Relaxed point defects in Ca3Zn2Be4As6 (C2/c)

Each is one defect in a periodic cell, named by the atoms that it adds and removes. Nearby atoms may have rearranged, and its site needn't be the most stable one. Unless it was free, the lattice is the bulk crystal's, which may come from another functional.

One As vacancy (As35Be24Ca18Zn12, charge -1), loosely relaxed in r2SCAN+rVV10:
89
Lattice="0 11.8534 0 10.2683 5.9267 -0.0087 -0.0599 0 -13.6808" pbc="T T T"
Ca 6.863 7.908 -13.652
Ca 3.321 9.839 -13.681
Ca -0.05 11.845 -13.667
Ca 6.829 11.85 -13.655
Ca 3.525 13.841 -13.651
Ca 6.649 3.935 -13.638
Ca 3.391 5.836 -13.585
Ca 0.015 7.913 -13.649
Ca 0.019 3.965 -13.514
As 5.539 9.883 -11.861
As 8.956 15.816 -11.866
As 5.735 6.07 -11.765
As 9.157 7.806 -11.766
As 2.305 11.954 -11.776
As 9.131 11.962 -11.761
As 5.783 13.658 -11.754
As 2.307 7.79 -11.746
Zn 4.298 3.903 -11.507
Zn 1.087 9.863 -11.152
Be 7.919 5.928 -11.088
Be 4.554 7.912 -11.109
Zn 7.93 9.889 -11.145
Be 4.565 11.852 -11.096
Be 7.933 13.802 -11.117
Be 0.992 1.757 -10.985
Be 0.991 6.053 -10.981
Zn 2.035 4.016 -10.317
Be 5.631 5.881 -9.455
Be 5.628 13.882 -9.452
Be 2.214 7.884 -9.358
Be 9.081 7.893 -9.383
Zn 5.656 9.904 -9.351
Be 2.242 11.864 -9.397
Be 9.108 11.887 -9.387
Zn 9.091 15.825 -9.361
As 4.509 3.958 -8.852
As 1.07 1.958 -8.784
As 1.048 6.006 -8.708
As 7.872 6.035 -8.737
As 4.473 7.819 -8.739
As 4.459 11.969 -8.729
As 7.884 13.752 -8.746
As 1.218 9.884 -8.643
As 8.063 9.878 -8.646
Ca 3.337 2.054 -6.91
Ca 6.78 3.936 -6.939
Ca 3.38 5.889 -6.904
Ca 10.234 5.943 -6.851
Ca 0.043 3.958 -6.838
Ca 6.75 7.919 -6.842
Ca 3.456 9.865 -6.824
Ca 6.808 11.858 -6.838
Ca 10.161 13.85 -6.849
As 5.751 5.825 -4.968
As 2.132 7.898 -5.011
As 8.989 7.918 -5.004
As 5.548 13.833 -5.047
As 9.134 15.901 -4.953
As 2.309 4.047 -4.919
As 5.739 9.961 -4.907
As 2.32 11.764 -4.93
As 9.172 11.755 -4.913
Zn 1.118 1.971 -4.294
Be 4.561 3.961 -4.296
Be 7.957 5.93 -4.262
Zn 4.527 7.871 -4.312
Be 1.113 9.883 -4.285
Be 4.536 11.857 -4.263
Zn 7.938 13.823 -4.32
Be 1.12 5.926 -4.241
Be 7.98 9.886 -4.243
Be 5.724 5.918 -2.578
Be 9.133 15.793 -2.571
Be 2.297 3.943 -2.543
Zn 2.31 7.895 -2.49
Zn 9.163 7.9 -2.477
Be 5.746 9.85 -2.529
Be 2.313 11.853 -2.549
Be 9.155 11.853 -2.538
Zn 5.725 13.83 -2.524
As 4.514 4.053 -1.957
As 7.951 5.817 -1.892
As 1.091 9.98 -1.908
As 7.979 9.974 -1.865
As 4.548 11.738 -1.893
As 1.294 1.98 -1.755
As 1.12 5.816 -1.84
As 4.706 7.871 -1.797
As 8.118 13.827 -1.808

One Be vacancy (As36Be23Ca18Zn12, charge -2), relaxed in r2SCAN+rVV10:
89
Lattice="0 11.8534 0 10.2683 5.9267 -0.0087 -0.0599 0 -13.6808" pbc="T T T"
Ca 6.732 3.942 -13.67
Ca 6.836 7.913 -13.655
Ca 3.292 9.837 -13.67
Ca 10.156 9.872 -13.682
Ca -0.046 11.836 -13.651
Ca 6.791 11.85 -13.665
Ca 0.027 7.904 -13.648
Ca 3.418 13.836 -13.647
As 2.107 3.964 -11.87
As 2.299 7.782 -11.868
As 5.521 9.886 -11.869
As 8.978 15.806 -11.866
As 5.696 6.025 -11.783
As 9.138 7.801 -11.769
As 2.269 11.928 -11.777
As 9.126 11.944 -11.786
As 5.714 13.735 -11.777
Zn 4.491 3.955 -11.157
Zn 7.909 9.882 -11.159
Be 1.109 1.977 -11.121
Be 7.925 5.908 -11.111
Be 4.426 7.897 -11.062
Zn 1.155 9.758 -11.056
Be 4.5 11.858 -11.117
Be 7.944 13.835 -11.136
Be 1.121 6 -11.046
Be 5.69 5.987 -9.385
Be 9.084 7.897 -9.393
Be 2.196 11.847 -9.378
Be 9.122 11.79 -9.383
Be 5.665 13.835 -9.397
Zn 2.212 3.993 -9.344
Zn 5.669 9.852 -9.343
Zn 9.143 15.848 -9.349
As 1.054 1.896 -8.755
As 7.893 6.028 -8.751
As 4.504 7.814 -8.752
As 4.461 11.964 -8.757
As 7.908 13.737 -8.774
As 4.643 3.955 -8.659
As 1.007 6.003 -8.735
As 8.054 9.862 -8.655
As 1.198 9.943 -8.611
Ca 3.331 1.998 -6.873
Ca 0.03 3.952 -6.878
Ca 10.233 5.944 -6.871
Ca 3.341 5.975 -6.937
Ca 6.745 7.907 -6.89
Ca 3.429 9.834 -6.907
Ca 6.813 11.862 -6.872
Ca 10.23 13.857 -6.935
Ca 6.879 15.791 -6.869
As 2.312 4.05 -4.95
As 5.737 5.82 -4.962
As 2.127 7.912 -5.028
As 8.971 7.916 -5.039
As 2.324 11.753 -4.952
As 9.163 11.756 -4.961
As 5.559 13.836 -5.039
As 5.727 9.973 -4.949
As 9.153 15.898 -4.945
Zn 4.526 7.886 -4.352
Zn 1.104 1.968 -4.335
Be 4.543 3.96 -4.299
Be 1.108 5.933 -4.277
Be 7.95 5.934 -4.279
Be 1.123 9.888 -4.294
Be 7.965 9.889 -4.301
Be 4.532 11.858 -4.27
Zn 7.958 13.817 -4.332
Be 2.278 3.942 -2.581
Be 5.708 5.92 -2.597
Be 5.701 9.869 -2.582
Be 2.283 11.848 -2.587
Be 9.128 11.848 -2.596
Be 9.124 15.799 -2.578
Zn 2.295 7.903 -2.528
Zn 9.138 7.903 -2.535
Zn 5.718 13.827 -2.529
As 4.501 4.045 -1.923
As 1.089 5.822 -1.915
As 7.936 5.83 -1.903
As 1.075 9.979 -1.924
As 7.921 9.977 -1.92
As 4.513 11.752 -1.898
As 1.26 1.965 -1.816
As 4.692 7.891 -1.839
As 8.11 13.819 -1.816
Ca 3.425 5.924 -0.003

One interstitial Ca atom (As36Be24Ca19Zn12, charge +2), loosely relaxed in r2SCAN+rVV10:
91
Lattice="0 11.8534 0 10.2683 5.9267 -0.0087 -0.0599 0 -13.6808" pbc="T T T"
As 2.003 3.959 -11.937
As 5.525 9.885 -11.883
As 9.157 11.886 -11.865
As 9.051 15.813 -11.896
As 5.666 6.057 -11.786
As 2.297 7.786 -11.792
As 9.167 7.856 -11.845
As 2.286 11.96 -11.809
As 5.683 13.697 -11.769
Zn 4.26 3.95 -11.296
Be 8.046 6.092 -11.216
Zn 1.175 9.875 -11.153
Zn 7.902 9.872 -11.179
Be 8.054 13.659 -11.222
Be 1.089 1.965 -11.128
Be 1.087 5.942 -11.11
Be 4.483 7.951 -11.108
Be 4.478 11.815 -11.089
Ca 6.798 3.951 -10.287
Be 9.108 7.932 -9.463
Be 9.123 11.802 -9.485
Be 2.25 11.863 -9.455
Zn 2.163 3.96 -9.415
Be 5.547 6.102 -9.367
Be 2.231 7.878 -9.437
Zn 5.7 9.897 -9.384
Be 5.547 13.665 -9.331
Zn 9.342 15.826 -9.27
As 1.042 1.872 -8.771
As 1.032 6.035 -8.758
As 7.91 6.057 -8.79
As 7.929 13.704 -8.8
As 4.554 3.941 -8.673
As 4.437 7.875 -8.723
As 8.079 9.868 -8.682
As 4.43 11.899 -8.71
As 1.333 9.867 -8.628
Ca 3.302 1.975 -6.826
Ca 0.029 3.933 -6.839
Ca 3.367 5.937 -6.824
Ca 6.755 7.929 -6.841
Ca 3.477 9.865 -6.752
Ca 6.827 11.835 -6.831
Ca -0.005 11.858 -6.809
Ca 10.192 13.829 -6.822
Ca 6.856 15.779 -6.775
As 8.979 7.908 -5.059
As 5.556 13.828 -5.051
As 5.737 5.829 -4.963
As 2.142 7.911 -5.031
As 9.167 11.751 -4.968
As 9.15 15.891 -4.952
As 2.305 4.039 -4.949
As 5.742 9.965 -4.935
As 2.316 11.757 -4.94
Zn 1.096 1.967 -4.338
Be 4.542 3.953 -4.312
Be 1.113 5.93 -4.287
Be 7.954 5.932 -4.294
Zn 4.535 7.884 -4.32
Be 1.121 9.882 -4.293
Be 7.975 9.88 -4.311
Be 4.535 11.855 -4.276
Zn 7.95 13.807 -4.332
Be 2.274 3.943 -2.593
Be 5.702 5.925 -2.594
Zn 9.124 7.904 -2.562
Be 5.687 9.868 -2.579
Be 2.278 11.849 -2.592
Be 9.121 11.848 -2.61
Be 9.122 15.795 -2.581
Zn 2.291 7.907 -2.54
Zn 5.71 13.825 -2.545
As 7.905 9.975 -1.955
As 4.497 4.047 -1.94
As 1.087 5.832 -1.939
As 7.936 5.834 -1.926
As 1.074 9.974 -1.935
As 4.509 11.755 -1.921
As 1.249 1.966 -1.85
As 4.675 7.89 -1.828
As 8.103 13.811 -1.832
Ca 6.804 3.937 -0.119
Ca 3.394 5.93 -0.074
Ca 10.186 9.864 -0.145
Ca 6.831 11.832 -0.054
Ca 0.027 11.868 -0.059
Ca 3.463 13.828 -0.062
Ca 0.088 7.9 -0.049
Ca 6.899 7.932 -0.046
Ca 3.367 9.868 -0.049

One interstitial Be atom (As36Be25Ca18Zn12, charge +2), loosely relaxed in r2SCAN+rVV10:
91
Lattice="0 11.8534 0 10.2683 5.9267 -0.0087 -0.0599 0 -13.6808" pbc="T T T"
As 2.132 3.98 -11.873
As 5.513 9.906 -11.882
As 8.973 15.786 -11.922
As 2.253 7.801 -11.816
As 9.157 7.801 -11.787
As 9.111 11.939 -11.799
As 2.281 11.965 -11.806
As 5.719 13.75 -11.774
As 5.72 6.064 -11.744
Be 8.041 5.878 -11.221
Be 4.408 7.99 -11.221
Zn 1.096 9.901 -11.191
Zn 7.925 9.882 -11.187
Be 1.13 1.994 -11.111
Zn 4.487 3.92 -11.092
Be 1.073 5.918 -11.106
Be 4.49 11.892 -11.106
Be 7.927 13.825 -11.126
Be 6.507 7.451 -10.092
Be 2.216 7.909 -9.491
Zn 2.214 3.975 -9.37
Be 9.116 7.968 -9.426
Zn 5.738 9.991 -9.368
Be 2.251 11.851 -9.448
Be 9.132 11.892 -9.44
Be 5.695 13.789 -9.413
Zn 9.124 15.803 -9.442
Be 5.556 5.692 -9.283
As 1.047 1.88 -8.751
As 7.829 6.056 -8.784
As 4.558 7.79 -8.802
As 7.914 13.766 -8.757
As 1.073 6.059 -8.741
As 1.24 9.881 -8.677
As 8.106 9.904 -8.651
As 4.463 11.958 -8.734
As 4.6 3.846 -8.598
Ca 3.309 1.954 -6.786
Ca 0.059 3.955 -6.813
Ca 3.39 5.918 -6.803
Ca 6.78 7.955 -6.776
Ca 3.462 9.882 -6.815
Ca -0.004 11.855 -6.81
Ca 6.829 11.881 -6.823
Ca 10.183 13.856 -6.848
Ca 6.874 15.762 -6.795
As 5.757 5.842 -4.951
As 2.155 7.92 -5.042
As 9.012 7.922 -5.035
As 9.18 11.764 -4.956
As 5.564 13.846 -5.027
As 2.323 4.047 -4.92
As 5.741 9.987 -4.929
As 2.325 11.747 -4.932
As 9.156 15.902 -4.946
Zn 1.128 1.965 -4.305
Be 4.562 3.971 -4.285
Be 1.124 5.942 -4.277
Be 7.974 5.946 -4.276
Zn 4.544 7.903 -4.314
Be 1.127 9.881 -4.29
Be 7.987 9.898 -4.294
Be 4.543 11.869 -4.258
Zn 7.961 13.816 -4.325
Be 2.277 3.947 -2.557
Be 5.703 5.931 -2.58
Be 5.697 9.881 -2.561
Be 2.278 11.851 -2.568
Be 9.127 11.856 -2.594
Be 9.113 15.804 -2.574
Zn 2.292 7.907 -2.537
Zn 9.142 7.911 -2.536
Zn 5.707 13.835 -2.532
As 4.502 4.058 -1.916
As 1.092 5.835 -1.916
As 7.934 5.839 -1.911
As 1.068 9.972 -1.932
As 7.924 9.986 -1.927
As 4.511 11.766 -1.903
As 1.262 1.97 -1.81
As 4.679 7.898 -1.814
As 8.095 13.824 -1.831
Ca 6.795 3.931 -0.055
Ca 6.919 7.939 -0.053
Ca 3.35 9.889 -0.058
Ca 3.404 5.929 -0.046
Ca 0.051 7.9 -0.043
Ca 10.228 9.885 -0.046
Ca 0.019 11.848 -0.043
Ca 6.844 11.873 -0.032
Ca 3.497 13.855 -0.006
